Relaxed crystal structures

Zn2(SeO3)Cl2 (P21/c), relaxed in r2SCAN+rVV10:
{"group": "P2_1/c", "cell": {"a": 7.581, "b": 10.215, "c": 7.603, "beta": 99.62}, "sites": [["Zn", "4e", 0.087, 0.2214, 0.127], ["Zn", "4e", 0.2309, 0.5128, 0.8928], ["Se", "4e", 0.19, 0.0323, 0.8148], ["Cl", "4e", 0.2259, 0.7223, 0.9663], ["Cl", "4e", 0.4044, 0.0991, 0.2393], ["O", "4e", 0.0143, 0.046, 0.2204], ["O", "4e", 0.1249, 0.183, 0.8786], ["O", "4e", 0.1971, 0.0899, 0.6043]]}

Hg2Zn2(SO4)3 (R-3c), relaxed in r2SCAN+rVV10:
{"group": "R-3c", "cell": {"a": 8.238, "c": 26.4}, "sites": [["Hg", "12c", 0, 0, 0.0462], ["Zn", "12c", 0, 0, 0.1681], ["S", "18e", 0.2836, 0, 0.25], ["O", "36f", 0.1389, -0.0951, 0.2107], ["O", "36f", 0.3172, -0.1414, 0.2761]]}

Hg2Zn2(SO4)3 (Cmcm), relaxed in r2SCAN+rVV10:
{"group": "Cmcm", "cell": {"a": 5.267, "b": 7.88, "c": 24.077}, "sites": [["Hg", "8f", 0, 0.1202, 0.035], ["Zn", "8f", 0, 0.1137, 0.1836], ["S", "8f", 0, 0.4756, 0.1183], ["S", "4c", 0, 0.7629, 0.25], ["O", "8f", 0, 0.3884, 0.0634], ["O", "16h", 0.2294, 0.5859, 0.1202], ["O", "8f", 0, 0.3614, 0.1658], ["O", "8f", 0, 0.8644, 0.1992], ["O", "8g", 0.2312, 0.651, 0.25]]}

Hg2Zn2(SO4)3 (C2/c), no spin, relaxed in r2SCAN+rVV10:
{"group": "C2/c", "cell": {"a": 14.239, "b": 8.409, "c": 9.688, "beta": 122.15}, "sites": [["Hg", "8f", 0.1612, 0.2463, -0.0013], ["Zn", "8f", 0.3966, 0.2505, 0.479], ["S", "4e", 0.5, 0.5107, 0.75], ["S", "8f", 0.6446, 0.0734, 0.757], ["O", "8f", 0.4022, 0.4118, 0.6404], ["O", "8f", 0.5668, 0.1855, 0.6219], ["O", "8f", 0.3751, 0.0764, 0.6084], ["O", "8f", 0.4758, 0.6139, 0.8524], ["O", "8f", 0.7583, 0.1245, 0.8116], ["O", "8f", 0.3746, 0.9106, 0.8072]]}

Hg2Zn2(SO4)3 (C2/c), relaxed in r2SCAN:
{"group": "C2/c", "cell": {"a": 12.885, "b": 10.197, "c": 10.486, "beta": 131.66}, "sites": [["Hg", "8f", 0.1708, 0.1588, -0.0233], ["Zn", "8f", 0.3455, 0.1581, 0.4771], ["S", "4e", 0.5, 0.4195, 0.75], ["S", "8f", 0.6731, 0.095, 0.7393], ["O", "8f", 0.377, 0.3344, 0.6578], ["O", "8f", 0.5448, 0.1522, 0.5795], ["O", "8f", 0.3501, 0.0556, 0.6444], ["O", "8f", 0.5106, 0.5063, 0.8734], ["O", "8f", 0.788, 0.1903, 0.8208], ["O", "8f", 0.2861, 0.9755, 0.7969]]}

Hg2Zn2(SO4)3 (C2/c), relaxed in r2SCAN+rVV10:
{"group": "C2/c", "cell": {"a": 12.731, "b": 10.091, "c": 10.339, "beta": 131.36}, "sites": [["Hg", "8f", 0.1688, 0.1594, -0.023], ["Zn", "8f", 0.3505, 0.1618, 0.4848], ["S", "4e", 0.5, 0.4161, 0.75], ["S", "8f", 0.6759, 0.0937, 0.7369], ["O", "8f", 0.3761, 0.3289, 0.6539], ["O", "8f", 0.5474, 0.1532, 0.5759], ["O", "8f", 0.35, 0.0529, 0.6475], ["O", "8f", 0.5074, 0.503, 0.8726], ["O", "8f", 0.7923, 0.1892, 0.8206], ["O", "8f", 0.2835, 0.9734, 0.801]]}

Hg2Zn2(SO4)3 (C2/c), no spin, relaxed in r2SCAN+rVV10:
{"group": "C2/c", "cell": {"a": 15.364, "b": 8.564, "c": 8.751, "beta": 115.42}, "sites": [["Hg", "8f", 0.2871, 0.3714, -0.0319], ["Zn", "8f", 0.447, 0.2309, 0.4873], ["S", "4e", 0.5, 0.5374, 0.75], ["S", "8f", 0.6324, 0.0942, 0.75], ["O", "8f", 0.4344, 0.4421, 0.6045], ["O", "8f", 0.5889, 0.2272, 0.6299], ["O", "8f", 0.369, 0.1275, 0.585], ["O", "8f", 0.436, 0.635, 0.7968], ["O", "8f", 0.7347, 0.0794, 0.7792], ["O", "8f", 0.423, 0.9513, 0.8213]]}

Hg2Zn2(SO4)3 (C2/c), relaxed in r2SCAN:
{"group": "C2/c", "cell": {"a": 16.476, "b": 8.635, "c": 8.924, "beta": 116.78}, "sites": [["Hg", "8f", 0.7451, 0.1714, 0.6138], ["Zn", "8f", 0.5463, 0.2409, 0.0116], ["S", "4e", 0.5, 0.5152, 0.75], ["S", "8f", 0.6234, 0.0656, 0.7672], ["O", "8f", 0.565, 0.4195, 0.8898], ["O", "8f", 0.5816, 0.1913, 0.6424], ["O", "8f", 0.6194, 0.0974, 0.9259], ["O", "8f", 0.556, 0.6122, 0.6954], ["O", "8f", 0.7225, 0.0591, 0.8063], ["O", "8f", 0.5804, 0.9157, 0.7011]]}

Hg2Zn2(SO4)3 (C2/c), relaxed in r2SCAN+rVV10:
{"group": "C2/c", "cell": {"a": 15.669, "b": 8.56, "c": 8.976, "beta": 116.81}, "sites": [["Hg", "8f", 0.7571, 0.1617, 0.6162], ["Zn", "8f", 0.5474, 0.2376, 0.0077], ["S", "4e", 0.5, 0.5114, 0.75], ["S", "8f", 0.6282, 0.0618, 0.7693], ["O", "8f", 0.5706, 0.4157, 0.8871], ["O", "8f", 0.5868, 0.1929, 0.6497], ["O", "8f", 0.6239, 0.0912, 0.9278], ["O", "8f", 0.5558, 0.6087, 0.6885], ["O", "8f", 0.732, 0.0489, 0.8097], ["O", "8f", 0.5789, 0.9144, 0.6974]]}

Hg2Zn2(SO4)3 (C2), no spin, relaxed in r2SCAN+rVV10:
{"group": "C2", "cell": {"a": 5.392, "b": 7.864, "c": 11.628, "beta": 93.26}, "sites": [["Hg", "4c", 0.6758, 0.39, 0.4334], ["Zn", "4c", 0.0116, 0.2014, 0.1374], ["S", "4c", 0.0235, 0.5618, 0.2601], ["S", "2a", 0, 0.8485, 0], ["O", "4c", 0.0305, 0.4563, 0.3686], ["O", "4c", 0.253, 0.6673, 0.2686], ["O", "4c", 0.8014, 0.6712, 0.2609], ["O", "4c", 0.0194, 0.4535, 0.1584], ["O", "4c", 0.0114, 0.9516, 0.1053], ["O", "4c", 0.2265, 0.7375, 0.0011]]}

Hg2Zn2(SO4)3 (C2), relaxed in r2SCAN+rVV10:
{"group": "C2", "cell": {"a": 5.39, "b": 7.865, "c": 11.633, "beta": 93.23}, "sites": [["Hg", "4c", 0.6758, 0.39, 0.4334], ["Zn", "4c", 0.0114, 0.2017, 0.1373], ["S", "4c", 0.0232, 0.5621, 0.26], ["S", "2a", 0, 0.849, 0], ["O", "4c", 0.0306, 0.4567, 0.3686], ["O", "4c", 0.2525, 0.6679, 0.2683], ["O", "4c", 0.8008, 0.6712, 0.2609], ["O", "4c", 0.0194, 0.4537, 0.1584], ["O", "4c", 0.0112, 0.952, 0.1052], ["O", "4c", 0.2265, 0.7379, 0.0011]]}

Hg2Zn2(SO4)3 (P1), relaxed in r2SCAN:
{"group": "P1", "cell": {"a": 6.099, "b": 6.154, "c": 8.007, "alpha": 101.03, "beta": 79.19, "gamma": 91.11}, "sites": [["Hg", "1a", 0.6408, 0.6252, 0.4826], ["Hg", "1a", 0.4759, 0.2596, 0.5397], ["Zn", "1a", 0.4276, 1.015, 0.0996], ["Zn", "1a", 0.0108, 0.5257, 0.9164], ["S", "1a", 0.4897, 0.4956, 0.0145], ["S", "1a", 0.9106, 0.9344, 0.2496], ["S", "1a", 0.1834, 0.9533, 0.7582], ["O", "1a", 0.464, 0.7128, 0.1316], ["O", "1a", 0.3237, 0.4633, 0.8996], ["O", "1a", 0.4649, 0.3337, 0.1295], ["O", "1a", 0.7061, 0.4698, 0.8931], ["O", "1a", 0.9558, 0.7008, 0.1607], ["O", "1a", 0.3606, 0.9508, 0.862], ["O", "1a", 0.1184, 0.0591, 0.2542], ["O", "1a", 0.0604, 0.7427, 0.7491], ["O", "1a", 0.803, 0.9286, 0.4358], ["O", "1a", 0.3075, 0.9549, 0.5746], ["O", "1a", 0.7574, 0.0483, 0.1727], ["O", "1a", 0.0332, 0.1444, 0.8182]]}

Hg2Zn2(SO4)3 (C2/c), relaxed in r2SCAN:
{"group": "C2/c", "cell": {"a": 14.236, "b": 8.768, "c": 9.653, "beta": 120.22}, "sites": [["Hg", "8f", 0.2947, 0.1193, 0.0253], ["Zn", "8f", 0.4139, 0.2891, 0.4941], ["S", "4e", 0.5, 0.5715, 0.75], ["S", "8f", 0.6501, 0.1526, 0.7545], ["O", "8f", 0.4161, 0.4767, 0.6174], ["O", "8f", 0.5722, 0.2633, 0.6402], ["O", "8f", 0.3817, 0.1104, 0.6216], ["O", "8f", 0.4442, 0.6695, 0.8107], ["O", "8f", 0.7569, 0.2272, 0.8372], ["O", "8f", 0.3484, 1.0114, 0.8255]]}

Hg2Zn2(SO4)3 (C2/c), relaxed in r2SCAN+rVV10:
{"group": "C2/c", "cell": {"a": 14.236, "b": 8.572, "c": 9.608, "beta": 120.04}, "sites": [["Hg", "8f", 0.2974, 0.1192, 0.0267], ["Zn", "8f", 0.4144, 0.2889, 0.4935], ["S", "4e", 0.5, 0.5774, 0.75], ["S", "8f", 0.6484, 0.1549, 0.7528], ["O", "8f", 0.4166, 0.4815, 0.6162], ["O", "8f", 0.5737, 0.2721, 0.6406], ["O", "8f", 0.3851, 0.1127, 0.6239], ["O", "8f", 0.4435, 0.6787, 0.8094], ["O", "8f", 0.7568, 0.2249, 0.8381], ["O", "8f", 0.3538, 0.0103, 0.8303]]}

Hg2Zn2(SO4)3 (Cc), relaxed in r2SCAN+rVV10:
{"group": "Cc", "cell": {"a": 14.106, "b": 8.498, "c": 9.609, "beta": 120.37}, "sites": [["Hg", "4a", 0, 0.1173, 0], ["Hg", "4a", 0.0936, 0.3824, 0.0589], ["Zn", "4a", 0.2136, 0.2336, 0.5189], ["Zn", "4a", 0.3842, 0.1927, 0.0385], ["S", "4a", 0.1643, 0.3614, 0.7998], ["S", "4a", 0.2923, 0.0754, 0.2666], ["S", "4a", 0.459, 0.3298, 0.7969], ["O", "4a", 0.0436, 0.3467, 0.722], ["O", "4a", 0.0565, 0.2725, 0.3721], ["O", "4a", 0.1908, 0.3995, 0.6683], ["O", "4a", 0.2053, 0.4907, 0.9165], ["O", "4a", 0.2147, 0.0239, 0.6291], ["O", "4a", 0.218, 0.2126, 0.876], ["O", "4a", 0.2311, 0.1608, 0.3296], ["O", "4a", 0.3435, 0.1934, 0.2102], ["O", "4a", 0.3727, 0.2413, 0.6607], ["O", "4a", 0.3829, 0.0177, 0.898], ["O", "4a", 0.4265, 0.3663, 0.9233], ["O", "4a", 0.4799, 0.4815, 0.7446]]}
